Relaxed structures from a DFT study of RuCpEt(CO)2 adsorbed on bare Cu2O(111)

They can include metastable forms and reference structures, such as a clean host or a free molecule. Learned potentials proposed many of the starting structures, and made any amorphous part.

A slab (C9Cu64H10O34Ru), relaxed in r2SCAN+rVV10 with the first 48 atoms held:
118
Lattice="11.9648 0 0 -5.9824 10.3618 0 0 0 30" pbc="T T F"
O 3.5 1.739 5
O 9.482 1.739 5
O 0.509 6.92 5
O 6.491 6.92 5
Cu -1.04 2.603 5.627
Cu 4.942 2.603 5.627
Cu -4.031 7.784 5.627
Cu 1.951 7.784 5.627
Cu 3.378 0.077 5.687
Cu 9.361 0.077 5.687
Cu 2.124 2.662 5.716
Cu 8.107 2.662 5.716
Cu 0.387 5.258 5.687
Cu 6.369 5.258 5.687
Cu -0.867 7.843 5.716
Cu 5.116 7.843 5.716
O 0.505 3.472 6.111
O 6.487 3.472 6.111
O -2.486 8.653 6.111
O 3.496 8.653 6.111
Cu -2.011 4.684 6.224
Cu 3.971 4.684 6.224
Cu -5.002 9.865 6.224
Cu 0.98 9.865 6.224
O -0.15 0.395 7.472
O 5.833 0.395 7.472
O -3.141 5.576 7.472
O 2.841 5.576 7.472
Cu 0.05 3.676 7.914
Cu 6.032 3.676 7.914
Cu -2.941 8.857 7.914
Cu 3.041 8.857 7.914
Cu 1.334 1.229 8.211
Cu 4.325 1.218 8.158
Cu 7.316 1.229 8.211
Cu 10.307 1.218 8.158
Cu -1.658 6.41 8.211
Cu 1.334 6.399 8.158
Cu 4.325 6.41 8.211
Cu 7.316 6.399 8.158
Cu 2.772 3.872 8.253
Cu 8.754 3.872 8.253
Cu -0.219 9.053 8.253
Cu 5.763 9.053 8.253
O 2.842 2.11 8.836
O 8.824 2.11 8.836
O -0.149 7.291 8.836
O 5.833 7.291 8.836
O 5.731 3.909 9.741
O -3.334 8.955 9.733
O 2.785 9.117 9.741
O -0.2 3.563 9.757
Cu 1.231 4.642 10.273
Cu 7.325 4.706 10.284
Cu -1.81 9.88 10.266
Cu 5.694 2.183 10.412
Cu 4.227 4.793 10.357
Cu -3.193 7.218 10.368
Cu 2.753 7.384 10.412
Cu 1.262 9.992 10.358
Cu -1.648 4.488 10.453
Cu -0.212 1.88 10.59
Cu -4.797 9.748 10.575
Cu 4.272 9.847 10.608
Cu 2.799 1.835 10.653
Cu 8.641 2.106 10.657
Cu -0.123 7.013 10.653
Cu 5.652 7.247 10.656
O 5.659 0.424 10.945
O -3.09 5.492 11.02
O 2.684 5.622 10.96
O 11.742 0.216 11.472
Cu 2.563 4.408 12.409
Cu -0.432 9.57 12.384
O 2.864 1.415 12.459
O 8.431 2.164 12.481
O -0.047 6.653 12.473
O 5.515 7.192 12.495
Cu 7.881 5.311 12.625
Cu 8.326 0.319 12.742
Cu 10.161 2.835 12.703
Cu 0.039 4.851 12.844
Cu 7.255 7.76 12.832
Cu 3.972 8.178 12.764
Cu -3.04 9.948 12.799
Cu 1.338 2.376 12.884
Cu 4.152 2.649 12.919
Cu 6.902 3.065 12.922
Cu 5.461 5.393 12.919
Cu -1.604 7.519 12.916
Cu 1.243 7.895 12.884
Cu -5.809 10.191 13.311
O 2.521 9.017 13.444
O -0.17 3.173 13.452
O -3.113 8.274 13.517
O 5.385 3.743 13.634
O 10.032 1.1 14.721
C 11.01 0.479 14.834
H 5.553 7.122 14.853
O 2.943 0.965 15.435
C 1.934 0.413 15.489
H -3.936 7.437 15.834
C 5.814 7.635 15.766
Ru -5.634 9.88 15.864
C 7.117 7.785 16.295
H 0.109 2.194 16.394
H 3.822 8.35 16.492
C 4.89 8.283 16.644
C 0.026 1.332 17.057
H 10.948 1.265 17.372
C 7.008 8.537 17.51
C 5.625 8.816 17.727
H 2.004 1.547 17.943
C 0.957 1.483 18.243
H -4.143 8.806 18.165
H 5.215 9.377 18.552
H 0.72 2.407 18.782
H 0.868 0.664 18.96

A slab (C9Cu64H10O34Ru), relaxed in r2SCAN+rVV10 with the first 48 atoms held:
118
Lattice="11.9648 0 0 -5.9824 10.3618 0 0 0 30" pbc="T T F"
O 3.5 1.739 5
O 9.482 1.739 5
O 0.509 6.92 5
O 6.491 6.92 5
Cu -1.04 2.603 5.627
Cu 4.942 2.603 5.627
Cu -4.031 7.784 5.627
Cu 1.951 7.784 5.627
Cu 3.378 0.077 5.687
Cu 9.361 0.077 5.687
Cu 2.124 2.662 5.716
Cu 8.107 2.662 5.716
Cu 0.387 5.258 5.687
Cu 6.369 5.258 5.687
Cu -0.867 7.843 5.716
Cu 5.116 7.843 5.716
O 0.505 3.472 6.111
O 6.487 3.472 6.111
O -2.486 8.653 6.111
O 3.496 8.653 6.111
Cu -2.011 4.684 6.224
Cu 3.971 4.684 6.224
Cu -5.002 9.865 6.224
Cu 0.98 9.865 6.224
O -0.15 0.395 7.472
O 5.833 0.395 7.472
O -3.141 5.576 7.472
O 2.841 5.576 7.472
Cu 0.05 3.676 7.914
Cu 6.032 3.676 7.914
Cu -2.941 8.857 7.914
Cu 3.041 8.857 7.914
Cu 1.334 1.229 8.211
Cu 4.325 1.218 8.158
Cu 7.316 1.229 8.211
Cu 10.307 1.218 8.158
Cu -1.658 6.41 8.211
Cu 1.334 6.399 8.158
Cu 4.325 6.41 8.211
Cu 7.316 6.399 8.158
Cu 2.772 3.872 8.253
Cu 8.754 3.872 8.253
Cu -0.219 9.053 8.253
Cu 5.763 9.053 8.253
O 2.842 2.11 8.836
O 8.824 2.11 8.836
O -0.149 7.291 8.836
O 5.833 7.291 8.836
O 5.746 3.867 9.746
O -3.313 9.015 9.73
O -0.248 3.553 9.758
O 2.826 9.039 9.752
Cu 1.218 4.598 10.259
Cu 7.285 4.765 10.293
Cu -1.782 9.884 10.317
Cu 1.292 9.93 10.309
Cu 5.725 2.136 10.407
Cu -1.681 4.537 10.4
Cu 4.237 4.723 10.385
Cu -3.204 7.284 10.38
Cu 2.794 7.302 10.415
Cu -0.24 1.865 10.588
Cu 8.641 1.932 10.65
Cu -0.113 6.972 10.645
Cu -4.786 9.777 10.587
Cu 4.303 9.771 10.631
Cu 2.765 1.88 10.656
Cu 5.805 7.177 10.657
O 5.712 0.381 10.962
O -3.112 5.549 10.994
O 2.688 5.543 10.971
O 11.734 0.21 11.492
O -0.045 6.542 12.448
Cu -0.125 9.486 12.372
O 2.773 1.533 12.475
O 8.411 1.72 12.466
Cu 2.421 4.393 12.45
Cu 8.344 4.6 12.546
O 5.834 7.042 12.487
Cu 10 2.647 12.801
Cu 5.802 5.22 12.827
Cu -4.472 7.813 12.794
Cu 4.214 7.911 12.755
Cu -3.016 10.08 12.812
Cu 2.381 10.246 12.8
Cu 1.193 2.385 12.922
Cu 4.158 2.673 12.889
Cu 6.958 2.709 12.947
Cu -0.097 4.762 12.893
Cu -1.498 7.556 12.91
Cu 1.349 7.641 12.924
Cu -5.719 10.091 13.301
O -0.35 3.102 13.525
O -2.928 8.418 13.531
O 2.731 8.613 13.515
O 5.534 3.601 13.583
O 10.026 0.841 14.698
C 11.048 0.289 14.81
H 5.962 6.958 14.801
C 1.944 0.449 15.52
O 2.898 1.092 15.483
C 6.127 7.49 15.726
H -3.622 7.509 15.902
Ru -5.549 9.78 15.858
C 7.38 7.763 16.319
H 4.042 8.007 16.35
H -0.024 2.059 16.415
C 5.101 8.04 16.557
C -0.064 1.183 17.063
H 10.857 1.035 17.343
C -4.824 8.494 17.527
C 5.726 8.636 17.677
H 1.865 1.521 18.017
H -4.074 8.836 18.222
C 0.815 1.385 18.282
H 5.224 9.149 18.481
H 0.5 2.287 18.818
H 0.756 0.555 18.989

A slab (C9Cu64H10O34Ru), relaxed in r2SCAN+rVV10 with the first 48 atoms held:
118
Lattice="11.9648 0 0 -5.9824 10.3618 0 0 0 30" pbc="T T F"
O 3.5 1.739 5
O 9.482 1.739 5
O 0.509 6.92 5
O 6.491 6.92 5
Cu -1.04 2.603 5.627
Cu 4.942 2.603 5.627
Cu -4.031 7.784 5.627
Cu 1.951 7.784 5.627
Cu 3.378 0.077 5.687
Cu 9.361 0.077 5.687
Cu 2.124 2.662 5.716
Cu 8.107 2.662 5.716
Cu 0.387 5.258 5.687
Cu 6.369 5.258 5.687
Cu -0.867 7.843 5.716
Cu 5.116 7.843 5.716
O 0.505 3.472 6.111
O 6.487 3.472 6.111
O -2.486 8.653 6.111
O 3.496 8.653 6.111
Cu -2.011 4.684 6.224
Cu 3.971 4.684 6.224
Cu -5.002 9.865 6.224
Cu 0.98 9.865 6.224
O -0.15 0.395 7.472
O 5.833 0.395 7.472
O -3.141 5.576 7.472
O 2.841 5.576 7.472
Cu 0.05 3.676 7.914
Cu 6.032 3.676 7.914
Cu -2.941 8.857 7.914
Cu 3.041 8.857 7.914
Cu 1.334 1.229 8.211
Cu 4.325 1.218 8.158
Cu 7.316 1.229 8.211
Cu 10.307 1.218 8.158
Cu -1.658 6.41 8.211
Cu 1.334 6.399 8.158
Cu 4.325 6.41 8.211
Cu 7.316 6.399 8.158
Cu 2.772 3.872 8.253
Cu 8.754 3.872 8.253
Cu -0.219 9.053 8.253
Cu 5.763 9.053 8.253
O 2.842 2.11 8.836
O 8.824 2.11 8.836
O -0.149 7.291 8.836
O 5.833 7.291 8.836
O -0.225 3.718 9.749
O 5.733 3.894 9.736
O 2.727 9.078 9.732
O -3.226 8.899 9.751
Cu 1.254 4.704 10.29
Cu -1.746 9.884 10.296
Cu 5.73 2.18 10.433
Cu 7.266 4.665 10.448
Cu 4.242 4.78 10.382
Cu -3.186 7.172 10.442
Cu 2.732 7.36 10.425
Cu 1.244 9.977 10.38
Cu -0.211 2.007 10.465
Cu -1.701 4.556 10.479
Cu -4.707 9.757 10.463
Cu 4.245 9.858 10.472
Cu 5.702 7.261 10.649
Cu 2.834 1.861 10.661
Cu 8.737 2.063 10.669
Cu -0.181 7.003 10.659
O 5.697 0.442 11.023
O 2.718 5.618 11.019
O 11.767 0.287 11.164
O 8.799 5.451 11.159
Cu 2.521 4.399 12.448
O 2.919 1.507 12.484
O 8.614 2.042 12.508
O -0.126 6.626 12.483
O 5.6 7.255 12.475
Cu -0.445 9.582 12.452
Cu 7.326 7.917 12.695
Cu 4.022 8.184 12.715
Cu 8.526 0.223 12.822
Cu 7.072 3.009 12.816
Cu 5.581 5.425 12.755
Cu 4.252 2.717 12.875
Cu 10.313 2.655 12.871
Cu 0.018 4.837 12.923
Cu 8.283 5.398 12.95
Cu 1.204 7.845 12.869
Cu -2.988 10.074 12.895
Cu 1.377 2.368 13.004
Cu -1.634 7.565 12.969
Cu 5.949 10.284 12.972
O 5.571 3.77 13.496
O 2.533 8.898 13.47
O -0.095 3.176 13.628
O -3.107 8.402 13.566
O 8.086 5.679 14.896
O 6.082 9.807 14.851
H 3.121 7.266 15.141
H 4.348 4.849 15.23
C 7.265 6.321 15.433
C 6.07 8.77 15.401
C 4.28 5.571 16.033
C 3.644 6.832 15.984
Ru 5.896 7.183 16.3
H -3.557 9.382 16.633
H -2.795 7.806 16.653
C 4.874 5.426 17.332
C 3.84 7.478 17.251
C -3.375 8.505 17.257
H 3.463 8.45 17.526
H 5.421 4.564 17.682
C 7.304 7.891 17.771
C 4.581 6.597 18.079
H -2.741 8.823 18.094
H 7.514 7.021 18.397
H 6.743 8.613 18.37
H 4.907 6.801 19.087

A slab (C9Cu64H10O34Ru), relaxed in r2SCAN+rVV10 with the first 48 atoms held:
118
Lattice="11.9648 0 0 -5.9824 10.3618 0 0 0 30" pbc="T T F"
O 3.5 1.739 5
O 9.482 1.739 5
O 0.509 6.92 5
O 6.491 6.92 5
Cu -1.04 2.603 5.627
Cu 4.942 2.603 5.627
Cu -4.031 7.784 5.627
Cu 1.951 7.784 5.627
Cu 3.378 0.077 5.687
Cu 9.361 0.077 5.687
Cu 2.124 2.662 5.716
Cu 8.107 2.662 5.716
Cu 0.387 5.258 5.687
Cu 6.369 5.258 5.687
Cu -0.867 7.843 5.716
Cu 5.116 7.843 5.716
O 0.505 3.472 6.111
O 6.487 3.472 6.111
O -2.486 8.653 6.111
O 3.496 8.653 6.111
Cu -2.011 4.684 6.224
Cu 3.971 4.684 6.224
Cu -5.002 9.865 6.224
Cu 0.98 9.865 6.224
O -0.15 0.395 7.472
O 5.833 0.395 7.472
O -3.141 5.576 7.472
O 2.841 5.576 7.472
Cu 0.05 3.676 7.914
Cu 6.032 3.676 7.914
Cu -2.941 8.857 7.914
Cu 3.041 8.857 7.914
Cu 1.334 1.229 8.211
Cu 4.325 1.218 8.158
Cu 7.316 1.229 8.211
Cu 10.307 1.218 8.158
Cu -1.658 6.41 8.211
Cu 1.334 6.399 8.158
Cu 4.325 6.41 8.211
Cu 7.316 6.399 8.158
Cu 2.772 3.872 8.253
Cu 8.754 3.872 8.253
Cu -0.219 9.053 8.253
Cu 5.763 9.053 8.253
O 2.842 2.11 8.836
O 8.824 2.11 8.836
O -0.149 7.291 8.836
O 5.833 7.291 8.836
O -0.262 3.897 9.732
O 2.764 8.899 9.749
O -3.238 9.074 9.736
O 5.745 3.715 9.75
Cu 7.226 4.702 10.291
Cu 4.243 9.886 10.289
Cu 5.787 1.988 10.444
Cu -0.259 2.178 10.424
Cu -1.746 4.795 10.38
Cu -3.242 7.36 10.431
Cu -4.731 9.96 10.381
Cu 4.266 4.574 10.464
Cu 1.256 4.679 10.472
Cu 2.78 7.189 10.467
Cu 1.289 9.738 10.482
Cu -1.706 9.845 10.452
Cu 2.71 2.076 10.649
Cu 8.79 1.823 10.659
Cu 5.823 7.04 10.66
Cu -0.231 7.247 10.669
O 11.692 0.436 11.017
O 8.688 5.621 11.02
O 5.808 0.27 11.167
O 2.796 5.469 11.168
Cu 8.514 4.399 12.447
Cu 5.514 9.573 12.443
O 8.846 1.448 12.483
O 2.603 2.066 12.474
O 5.907 6.681 12.482
O -0.348 7.229 12.508
Cu 4.329 2.732 12.695
Cu 1.028 3.003 12.707
Cu 2.589 0.236 12.755
Cu -0.437 5.409 12.818
Cu -1.894 8.189 12.815
Cu 10.175 2.67 12.863
Cu 5.979 4.887 12.894
Cu 1.35 7.838 12.877
Cu 7.244 7.889 12.868
Cu 3.013 10.021 12.926
Cu 5.292 0.226 12.96
Cu 7.334 2.381 12.97
Cu 2.937 5.091 12.976
Cu 4.37 7.546 13.008
O -0.459 3.721 13.462
O -3.401 8.941 13.492
O 5.859 3.216 13.569
O 2.905 8.362 13.636
O 5.091 0.513 14.91
O 3.057 4.589 14.854
H 0.133 1.851 14.997
H -4.518 9.872 15.281
C 4.251 1.132 15.443
C 3.024 3.548 15.395
C 0.631 1.492 15.888
C 1.319 0.267 16.042
Ru 2.848 1.958 16.288
C 0.732 2.215 17.122
H 0.3 3.184 17.32
H 4.985 3.306 17.277
C 1.849 0.221 17.374
C 4.218 2.716 17.778
H -3.57 9.769 17.802
H 5.477 0.962 18.019
C 1.466 1.418 18.036
H 3.624 3.399 18.389
C 4.858 1.63 18.621
H 1.726 1.694 19.047
H 4.122 1.012 19.14
H 5.506 2.073 19.387
